Relaxed crystal structures

Sn2SiO4 (Ima2), relaxed in r2SCAN+rVV10:
{"group": "Ima2", "cell": {"a": 5.314, "b": 9.895, "c": 9.182}, "sites": [["Sn", "4b", 0.25, 0.1098, 0.148], ["Sn", "4b", 0.25, 0.8841, 0.8542], ["Si", "4b", 0.25, 0.0747, 0.5584], ["O", "4a", 0, 0, 0.0023], ["O", "4a", 0, 0, 0.4935], ["O", "4b", 0.25, 0.0634, 0.7356], ["O", "4b", 0.25, 0.2313, 0.5098]]}

Sn2SiO4 (C2/c), relaxed in r2SCAN+rVV10:
{"group": "C2/c", "cell": {"a": 7.46, "b": 6.679, "c": 9.955, "beta": 115.06}, "sites": [["Sn", "8f", 0.0247, 0.224, 0.0876], ["Si", "4e", 0, 0.7714, 0.25], ["O", "8f", -0.0529, 0.914, 0.1019], ["O", "8f", 0.3078, 0.1368, 0.2218]]}

Sn2SiO4 (C2/c), relaxed in r2SCAN+rVV10:
{"group": "C2/c", "cell": {"a": 7.269, "b": 7.981, "c": 9.641, "beta": 112.92}, "sites": [["Sn", "8f", 0.2529, 0.9737, 0.059], ["Si", "4e", 0, 0.7915, 0.25], ["O", "8f", 0.0034, 0.913, 0.113], ["O", "8f", 0.2955, 0.1849, 0.1897]]}

Cs2Sn2O3 (Pmn21), relaxed in r2SCAN+rVV10:
{"group": "Pmn2_1", "cell": {"a": 6.088, "b": 6.919, "c": 8.797}, "sites": [["Cs", "2a", 0, 0.2187, 0.476], ["Cs", "2a", 0, 0.7046, 0.7009], ["Sn", "2a", 0, 0.7522, 0.2317], ["Sn", "2a", 0, 0.1274, 0.9446], ["O", "2a", 0, 0.8411, 0.0113], ["O", "4b", 0.2541, 0.9324, 0.2906]]}

Rb2Sn2O3 (Pmn21), relaxed in r2SCAN+rVV10:
{"group": "Pmn2_1", "cell": {"a": 5.98, "b": 6.595, "c": 8.584}, "sites": [["Rb", "2a", 0, 0.2042, 0.476], ["Rb", "2a", 0, 0.7038, 0.7016], ["Sn", "2a", 0, 0.7375, 0.2313], ["Sn", "2a", 0, 0.1237, 0.9451], ["O", "2a", 0, 0.8183, 0.0035], ["O", "4b", 0.2545, 0.9341, 0.283]]}

Cs2Sn2O3 (I-4m2), relaxed in r2SCAN+rVV10:
{"group": "I-4m2", "cell": {"a": 9.2, "c": 8.5}, "sites": [["Cs", "8i", 0.2795, 0, 0.0845], ["Sn", "8i", 0.2027, 0, 0.6507], ["O", "4e", 0, 0, 0.2404], ["O", "8g", 0.3273, 0.3273, 0]]}

Rb2Sn2O3 (P21), relaxed in r2SCAN+rVV10:
{"group": "P2_1", "cell": {"a": 5.989, "b": 8.555, "c": 6.657, "beta": 93.94}, "sites": [["Rb", "2a", 0.7666, 0.495, 0.207], ["Rb", "2a", 0.2736, 0.2186, 0.2898], ["Sn", "2a", 0.7325, 0.2521, 0.7389], ["Sn", "2a", 0.2402, 0.4662, 0.8774], ["O", "2a", 0.7355, 0.0235, 0.8191], ["O", "2a", 1.0003, 0.303, 0.9353], ["O", "2a", 0.4919, 0.3051, 0.9327]]}

Sn2WO5 (C2/m), relaxed in r2SCAN+rVV10:
{"group": "C2/m", "cell": {"a": 14.381, "b": 5.667, "c": 7.203, "beta": 118.79}, "sites": [["Sn", "4i", 0.1316, 0, 0.1652], ["Sn", "4i", 0.4996, 0, 0.2443], ["W", "4i", 0.1591, 0, 0.6949], ["O", "4i", 0.0759, 0, 0.4097], ["O", "4i", 0.2908, 0, 0.7427], ["O", "8j", 0.1367, 0.2543, 0.8136], ["O", "4g", 0, 0.2481, 0]]}
